Relaxed structures from a DFT study of F at the Σ7 (21-30)[0001] symmetric tilt grain boundary in hcp Ru

They can include metastable forms and reference structures, such as a clean host or a free molecule. Learned potentials proposed many of the starting structures, and made any amorphous part.

A periodic cell (FRu107), relaxed in r2SCAN with the first 16 atoms held:
108
Lattice="4.2623 7.1544 0 -4.2623 7.1544 0 0 0 24.4834" pbc="T T T"
Ru 1.066 2.713 0.559
Ru -1.065 4.311 0.594
Ru 1.066 9.867 0.559
Ru -1.065 11.465 0.594
Ru -3.196 7.284 0.99
Ru 1.066 7.285 0.99
Ru -1.065 8.839 1.774
Ru 3.197 8.84 1.774
Ru 1.066 2.329 22.514
Ru 1.066 9.484 22.514
Ru -1.065 6.449 23.426
Ru 3.197 6.448 23.426
Ru 1.066 4.989 23.677
Ru 1.066 12.144 23.677
Ru -1.065 8.812 23.876
Ru 3.197 8.812 23.876
Ru 1.062 4.821 2.073
Ru 1.062 11.976 2.073
Ru -1.07 6.309 2.346
Ru 3.192 6.309 2.348
Ru 1.061 2.254 3.134
Ru 1.06 9.407 3.135
Ru -1.072 3.799 3.306
Ru -1.071 10.954 3.307
Ru -3.204 6.867 3.845
Ru 1.058 6.867 3.848
Ru -1.074 8.389 4.3
Ru 3.188 8.388 4.301
Ru 1.055 4.32 4.788
Ru 1.056 11.476 4.783
Ru -1.074 5.861 5.056
Ru 3.186 5.861 5.055
Ru 1.054 1.773 5.746
Ru 1.055 8.922 5.747
Ru -1.078 3.303 5.998
Ru -1.077 10.458 5.998
Ru -3.211 6.383 6.538
Ru 1.052 6.383 6.546
Ru -1.078 7.908 6.913
Ru 3.181 7.909 6.92
Ru 1.048 3.837 7.462
Ru 1.051 10.992 7.458
Ru -1.072 5.372 7.721
Ru 3.169 5.371 7.724
Ru -3.217 8.434 8.402
Ru 1.042 8.418 8.408
Ru -1.08 2.814 8.673
Ru -1.091 9.971 8.67
Ru -3.214 5.898 9.151
Ru 1.046 5.897 9.243
Ru -1.093 7.427 9.609
Ru 3.181 7.417 9.608
Ru 1.045 10.491 10.132
Ru 1.043 3.358 10.166
Ru -1.086 4.888 10.34
Ru -1.1 12.03 10.333
Ru -3.231 8.003 11.086
Ru 1.051 7.965 11.09
Ru -1.089 2.314 11.358
Ru -1.074 9.473 11.361
Ru 1.011 12.587 11.644
Ru 1.092 5.434 11.822
Ru -1.253 6.996 12.351
Ru 3.231 7.049 12.492
Ru 1.066 2.867 12.832
Ru 1.047 9.984 12.832
Ru -1.171 4.396 12.867
Ru -1.038 11.589 12.926
F 0.444 6.223 13.702
Ru -3.168 5.54 14.032
Ru -1.063 9.33 14.239
Ru -1.033 2.218 14.264
Ru -3.179 7.905 14.492
Ru 1.158 7.947 14.612
Ru -1.051 12.043 15.343
Ru -1.057 4.855 15.362
Ru 1.086 3.309 15.491
Ru 1.076 10.446 15.501
Ru -1.045 7.4 16.129
Ru 3.221 7.386 16.123
Ru 1.085 5.884 16.496
Ru -3.186 5.906 16.554
Ru -1.041 2.836 16.992
Ru -1.049 9.99 16.989
Ru -3.183 8.478 17.241
Ru 1.086 8.449 17.254
Ru -1.054 5.391 17.992
Ru -1.048 12.546 17.998
Ru 1.08 3.86 18.213
Ru 1.078 11.017 18.215
Ru -1.056 7.938 18.73
Ru 3.214 7.936 18.735
Ru 1.078 6.412 19.122
Ru -3.183 6.418 19.165
Ru -1.057 3.334 19.679
Ru -1.053 10.488 19.678
Ru -3.185 8.96 19.903
Ru 1.076 8.954 19.906
Ru -1.053 5.895 20.628
Ru 3.2 5.896 20.628
Ru 1.073 4.366 20.902
Ru 1.073 11.523 20.908
Ru -1.057 8.456 21.347
Ru 3.202 8.457 21.347
Ru -3.19 6.945 21.788
Ru 1.073 6.944 21.785
Ru -1.06 3.899 22.398
Ru -1.062 11.054 22.397

A periodic cell (FRu107), relaxed in r2SCAN with the first 16 atoms held:
108
Lattice="4.2623 7.1544 0 -4.2623 7.1544 0 0 0 24.4834" pbc="T T T"
Ru 1.066 2.713 0.559
Ru -1.065 4.311 0.594
Ru 1.066 9.867 0.559
Ru -1.065 11.465 0.594
Ru -3.196 7.284 0.99
Ru 1.066 7.285 0.99
Ru -1.065 8.839 1.774
Ru 3.197 8.84 1.774
Ru 1.066 2.329 22.514
Ru 1.066 9.484 22.514
Ru -1.065 6.449 23.426
Ru 3.197 6.448 23.426
Ru 1.066 4.989 23.677
Ru 1.066 12.144 23.677
Ru -1.065 8.812 23.876
Ru 3.197 8.812 23.876
Ru 1.067 4.815 2.065
Ru 1.067 11.97 2.065
Ru -1.064 6.301 2.334
Ru 3.198 6.301 2.337
Ru 1.067 2.235 3.125
Ru 1.067 9.39 3.126
Ru -1.064 3.785 3.297
Ru -1.064 10.939 3.297
Ru -3.193 6.848 3.828
Ru 1.068 6.848 3.828
Ru -1.063 8.364 4.283
Ru 3.2 8.362 4.282
Ru 1.07 4.297 4.768
Ru 1.068 11.452 4.767
Ru -1.062 5.837 5.026
Ru 3.2 5.836 5.028
Ru -3.193 8.884 5.729
Ru 1.069 8.882 5.731
Ru -1.062 3.264 5.973
Ru -1.061 10.417 5.978
Ru -3.193 6.349 6.51
Ru 1.07 6.347 6.512
Ru -1.063 7.871 6.92
Ru 3.202 7.871 6.907
Ru 1.072 3.791 7.433
Ru 1.067 10.946 7.433
Ru -1.061 5.324 7.661
Ru -1.06 12.477 7.668
Ru -3.19 8.397 8.399
Ru 1.068 8.399 8.389
Ru -1.062 2.771 8.656
Ru -1.061 9.928 8.658
Ru -3.197 5.843 9.101
Ru 1.078 5.838 9.1
Ru -1.06 7.358 9.548
Ru 3.199 7.357 9.539
Ru 1.086 3.278 10.129
Ru 1.056 10.426 10.126
Ru -1.053 4.801 10.252
Ru -1.061 11.997 10.295
Ru -3.183 7.855 11.123
Ru 1.048 7.862 11.148
Ru -1.065 2.262 11.315
Ru -1.066 9.372 11.445
Ru -3.13 5.456 11.609
Ru 1.048 5.521 11.633
Ru 1.039 2.854 12.831
Ru -1.058 4.451 12.806
Ru 1.092 9.991 12.826
Ru -1.085 11.646 12.819
F 4.069 7.153 13.126
Ru -1.086 7.039 13.207
Ru -3.186 5.471 14.013
Ru 1.046 5.503 14.026
Ru -1.069 9.51 14.297
Ru -1.09 2.377 14.37
Ru -3.2 8.034 14.61
Ru 1.047 7.974 14.593
Ru -1.072 4.893 15.379
Ru -1.073 12.075 15.389
Ru 1.065 3.373 15.557
Ru 1.051 10.541 15.557
Ru -1.076 7.469 16.067
Ru 3.186 7.451 16.163
Ru -3.191 5.944 16.537
Ru 1.061 5.946 16.541
Ru -1.073 2.86 17.027
Ru -1.065 10.025 17.019
Ru -3.194 8.481 17.285
Ru 1.05 8.48 17.283
Ru -1.068 5.433 17.995
Ru 3.194 5.431 17.996
Ru 1.06 3.898 18.24
Ru 1.062 11.053 18.239
Ru -1.07 7.966 18.763
Ru 3.193 7.971 18.759
Ru -3.197 6.447 19.171
Ru 1.058 6.443 19.173
Ru -1.07 3.371 19.7
Ru -1.069 10.521 19.696
Ru 1.062 1.837 19.921
Ru 1.063 8.99 19.918
Ru -1.069 5.915 20.649
Ru 3.195 5.914 20.649
Ru 1.065 4.388 20.923
Ru 1.063 11.543 20.924
Ru -1.067 8.475 21.35
Ru 3.195 8.472 21.353
Ru -3.199 6.959 21.801
Ru 1.063 6.96 21.801
Ru -1.066 3.902 22.403
Ru -1.066 11.057 22.403

A slab (FRu107, net moment 6.8 μB), relaxed in r2SCAN with the first 16 atoms held:
108
Lattice="4.2623 7.1544 0 -4.2623 7.1544 0 0 0 36.46" pbc="T T F"
Ru 1.067 2.347 16.278
Ru 1.067 9.502 16.278
Ru -1.064 6.462 17.182
Ru 3.198 6.462 17.182
Ru 1.067 4.999 17.436
Ru 1.067 12.153 17.436
Ru -1.064 8.826 17.639
Ru 3.198 8.826 17.639
Ru 1.067 2.718 18.807
Ru -1.064 4.32 18.838
Ru 1.067 9.873 18.807
Ru -1.064 11.473 18.838
Ru -3.195 7.293 19.244
Ru 1.067 7.293 19.244
Ru -1.064 8.841 20.022
Ru 3.198 8.842 20.022
F -2.108 10.566 4.985
Ru -1.064 4.454 6.509
Ru -1.074 11.618 6.459
Ru 1.074 2.858 6.728
Ru 1.072 10.027 6.768
Ru -1.063 6.935 7.326
Ru 3.195 6.92 7.315
Ru -3.219 5.433 7.574
Ru 1.059 5.455 7.6
Ru -1.046 2.347 8.131
Ru -1.059 9.496 8.162
Ru -3.198 8.009 8.425
Ru 1.068 8.002 8.435
Ru -1.067 4.932 9.029
Ru -1.06 12.082 9.024
Ru 1.062 3.408 9.299
Ru 1.066 10.565 9.304
Ru -1.068 7.469 9.893
Ru 3.202 7.47 9.895
Ru -3.196 5.948 10.215
Ru 1.068 5.944 10.217
Ru -1.063 2.874 10.794
Ru -1.067 10.032 10.796
Ru -3.195 8.492 11.062
Ru 1.07 8.491 11.065
Ru -1.065 5.438 11.725
Ru 3.197 5.439 11.728
Ru 1.069 3.91 11.997
Ru 1.067 11.06 11.991
Ru -1.065 7.977 12.537
Ru 3.199 7.978 12.536
Ru -3.195 6.455 12.909
Ru 1.066 6.457 12.909
Ru -1.065 3.384 13.448
Ru -1.064 10.539 13.45
Ru 1.067 1.852 13.682
Ru 1.067 9.007 13.682
Ru -1.064 5.928 14.387
Ru 3.198 5.928 14.383
Ru 1.066 4.4 14.678
Ru 1.067 11.556 14.681
Ru -1.064 8.487 15.116
Ru 3.198 8.488 15.116
Ru -3.195 6.969 15.552
Ru 1.067 6.969 15.553
Ru -1.064 3.916 16.167
Ru -1.064 11.072 16.167
Ru 1.067 4.815 20.318
Ru 1.067 11.971 20.314
Ru -1.063 6.303 20.599
Ru 3.197 6.303 20.599
Ru 1.067 2.236 21.374
Ru 1.067 9.39 21.373
Ru -1.065 3.786 21.545
Ru -1.063 10.94 21.545
Ru -3.195 6.846 22.093
Ru 1.067 6.845 22.101
Ru -1.063 8.362 22.533
Ru 3.197 8.362 22.533
Ru 1.067 4.295 23.023
Ru 1.067 11.45 23.026
Ru -1.06 5.835 23.305
Ru 3.194 5.835 23.304
Ru -3.195 8.882 23.975
Ru 1.067 8.88 23.974
Ru -1.063 3.267 24.219
Ru -1.065 10.421 24.219
Ru -3.195 6.336 24.781
Ru 1.067 6.334 24.808
Ru -1.066 7.858 25.145
Ru 3.2 7.858 25.145
Ru 1.067 3.786 25.698
Ru 1.067 10.944 25.684
Ru -1.062 5.31 25.974
Ru -1.066 12.464 25.974
Ru -3.195 8.413 26.619
Ru 1.067 8.389 26.626
Ru -1.062 2.778 26.895
Ru -1.066 9.933 26.895
Ru -3.195 5.838 27.429
Ru 1.067 5.837 27.48
Ru -1.069 7.335 27.787
Ru 3.203 7.335 27.787
Ru 1.067 3.327 28.33
Ru 1.067 10.392 28.363
Ru -1.111 4.789 28.605
Ru -1.017 11.944 28.605
Ru -3.195 7.731 29.21
Ru 1.067 7.879 29.163
Ru -1.002 2.253 29.423
Ru -1.127 9.408 29.423
Ru -3.195 5.451 29.944

A slab (FRu107, net moment 6.5 μB), relaxed in r2SCAN with the first 16 atoms held:
108
Lattice="4.2623 7.1544 0 -4.2623 7.1544 0 0 0 36.46" pbc="T T F"
Ru 1.067 2.347 16.278
Ru 1.067 9.502 16.278
Ru -1.064 6.462 17.182
Ru 3.198 6.462 17.182
Ru 1.067 4.999 17.436
Ru 1.067 12.153 17.436
Ru -1.064 8.826 17.639
Ru 3.198 8.826 17.639
Ru 1.067 2.718 18.807
Ru -1.064 4.32 18.838
Ru 1.067 9.873 18.807
Ru -1.064 11.473 18.838
Ru -3.195 7.293 19.244
Ru 1.067 7.293 19.244
Ru -1.064 8.841 20.022
Ru 3.198 8.842 20.022
Ru -1.064 4.442 6.503
Ru -1.064 11.596 6.503
Ru 1.067 2.882 6.756
Ru 1.067 10.036 6.756
Ru -1.064 6.93 7.322
Ru 3.198 6.93 7.322
Ru -3.195 5.443 7.58
Ru 1.067 5.443 7.58
Ru -1.064 2.341 8.142
Ru -1.064 9.495 8.142
Ru -3.195 8.003 8.432
Ru 1.067 8.003 8.432
Ru -1.064 4.933 9.027
Ru -1.064 12.088 9.027
Ru 1.067 3.41 9.303
Ru 1.067 10.564 9.303
Ru -1.064 7.469 9.898
Ru 3.198 7.469 9.898
Ru -3.195 5.951 10.221
Ru 1.067 5.951 10.221
Ru -1.064 2.875 10.798
Ru -1.064 10.029 10.798
Ru -3.195 8.494 11.065
Ru 1.067 8.493 11.065
Ru -1.064 5.438 11.723
Ru 3.198 5.438 11.723
Ru 1.067 3.908 11.99
Ru 1.067 11.062 11.99
Ru -1.064 7.978 12.538
Ru 3.198 7.978 12.538
Ru -3.195 6.454 12.91
Ru 1.067 6.455 12.91
Ru -1.064 3.386 13.449
Ru -1.064 10.54 13.449
Ru 1.067 1.853 13.683
Ru 1.067 9.008 13.683
Ru -1.064 5.928 14.39
Ru 3.198 5.928 14.39
Ru 1.067 4.402 14.683
Ru 1.067 11.557 14.683
Ru -1.064 8.488 15.116
Ru 3.198 8.488 15.116
Ru -3.195 6.97 15.552
Ru 1.067 6.971 15.553
Ru -1.064 3.916 16.167
Ru -1.064 11.07 16.167
Ru 1.067 4.814 20.319
Ru 1.067 11.971 20.314
Ru -1.064 6.303 20.6
Ru 3.197 6.303 20.599
Ru 1.067 2.237 21.375
Ru 1.066 9.39 21.376
Ru -1.065 3.786 21.549
Ru -1.063 10.941 21.546
Ru -3.196 6.846 22.095
Ru 1.067 6.845 22.102
Ru -1.064 8.36 22.534
Ru 3.198 8.359 22.532
Ru 1.067 4.295 23.023
Ru 1.066 11.451 23.025
Ru -1.059 5.834 23.305
Ru 3.194 5.834 23.305
Ru -3.195 8.881 23.974
Ru 1.067 8.881 23.968
Ru -1.065 3.267 24.213
Ru -1.066 10.421 24.217
Ru -3.192 6.335 24.781
Ru 1.066 6.333 24.81
Ru -1.065 7.857 25.149
Ru 3.197 7.863 25.145
Ru 1.066 3.785 25.703
Ru 1.069 10.94 25.686
Ru -1.06 5.31 25.979
Ru -1.07 12.465 25.979
Ru -3.196 8.412 26.619
Ru 1.062 8.39 26.629
Ru -1.058 2.77 26.899
Ru -1.069 9.933 26.893
Ru -3.197 5.838 27.427
Ru 1.064 5.84 27.486
Ru -1.05 7.341 27.804
Ru 3.206 7.336 27.764
Ru 1.046 3.311 28.337
Ru 1.057 10.408 28.34
Ru -1.112 4.78 28.606
Ru -1.017 11.949 28.598
Ru -3.192 7.73 29.195
Ru 1.076 7.862 29.193
Ru -1.121 9.425 29.416
Ru -1.019 2.272 29.464
Ru -3.197 5.455 29.941
F 2.143 8.379 30.931

A slab (FRu108, net moment 5.4 μB), relaxed in r2SCAN with the first 16 atoms held:
109
Lattice="4.2623 7.1544 0 -4.2623 7.1544 0 0 0 36.46" pbc="T T F"
Ru 1.067 2.347 16.278
Ru 1.067 9.502 16.278
Ru -1.064 6.462 17.182
Ru 3.198 6.462 17.182
Ru 1.067 4.999 17.436
Ru 1.067 12.153 17.436
Ru -1.064 8.826 17.639
Ru 3.198 8.826 17.639
Ru 1.067 2.718 18.807
Ru -1.064 4.32 18.838
Ru 1.067 9.873 18.807
Ru -1.064 11.473 18.838
Ru -3.195 7.293 19.244
Ru 1.067 7.293 19.244
Ru -1.064 8.841 20.022
Ru 3.198 8.842 20.022
F -2.109 10.564 4.984
Ru -1.064 4.454 6.509
Ru -1.074 11.618 6.459
Ru 1.073 2.858 6.728
Ru 1.072 10.027 6.768
Ru -1.063 6.935 7.326
Ru 3.195 6.921 7.316
Ru -3.219 5.433 7.574
Ru 1.059 5.455 7.6
Ru -1.046 2.347 8.132
Ru -1.059 9.496 8.162
Ru -3.197 8.009 8.425
Ru 1.068 8.003 8.436
Ru -1.067 4.932 9.029
Ru -1.06 12.082 9.024
Ru 1.062 3.408 9.299
Ru 1.066 10.565 9.304
Ru -1.068 7.469 9.893
Ru 3.202 7.47 9.895
Ru -3.196 5.949 10.215
Ru 1.068 5.944 10.217
Ru -1.063 2.874 10.794
Ru -1.067 10.032 10.796
Ru -3.195 8.492 11.063
Ru 1.07 8.491 11.065
Ru -1.065 5.438 11.724
Ru 3.197 5.439 11.728
Ru 1.069 3.91 11.997
Ru 1.067 11.06 11.991
Ru -1.065 7.977 12.537
Ru 3.199 7.978 12.536
Ru -3.195 6.455 12.909
Ru 1.066 6.457 12.909
Ru -1.065 3.384 13.448
Ru -1.063 10.539 13.451
Ru 1.067 1.852 13.682
Ru 1.067 9.007 13.681
Ru -1.064 5.928 14.387
Ru 3.198 5.928 14.383
Ru 1.066 4.4 14.678
Ru 1.067 11.556 14.681
Ru -1.064 8.487 15.116
Ru 3.198 8.487 15.116
Ru -3.195 6.969 15.551
Ru 1.067 6.969 15.553
Ru -1.064 3.916 16.167
Ru -1.064 11.072 16.167
Ru 1.067 4.814 20.316
Ru 1.067 11.969 20.316
Ru -1.064 6.302 20.596
Ru 3.198 6.302 20.596
Ru 1.067 2.236 21.374
Ru 1.067 9.39 21.374
Ru -1.064 3.785 21.547
Ru -1.064 10.939 21.547
Ru -3.195 6.845 22.091
Ru 1.067 6.845 22.091
Ru -1.064 8.362 22.531
Ru 3.198 8.362 22.531
Ru 1.067 4.296 23.026
Ru 1.067 11.45 23.026
Ru -1.064 5.835 23.305
Ru 3.198 5.835 23.305
Ru -3.196 8.877 23.977
Ru 1.067 8.877 23.977
Ru -1.064 3.266 24.227
Ru -1.064 10.42 24.227
Ru -3.196 6.339 24.78
Ru 1.067 6.339 24.78
Ru -1.064 7.86 25.15
Ru 3.198 7.86 25.151
Ru 1.067 3.784 25.695
Ru 1.067 10.938 25.695
Ru -1.064 5.31 25.962
Ru -1.064 12.464 25.962
Ru -3.195 8.409 26.614
Ru 1.067 8.409 26.614
Ru -1.064 2.785 26.909
Ru -1.064 9.94 26.909
Ru -3.195 5.826 27.438
Ru 1.067 5.826 27.438
Ru -1.064 7.34 27.795
Ru 3.198 7.34 27.794
Ru 1.067 3.287 28.351
Ru 1.067 10.441 28.351
Ru -1.064 4.813 28.642
Ru -1.064 11.968 28.645
Ru -3.196 7.732 29.194
Ru 1.067 7.732 29.194
Ru -1.064 2.22 29.444
Ru -1.064 9.374 29.444
Ru -3.194 5.501 29.96
Ru 1.065 5.501 29.959
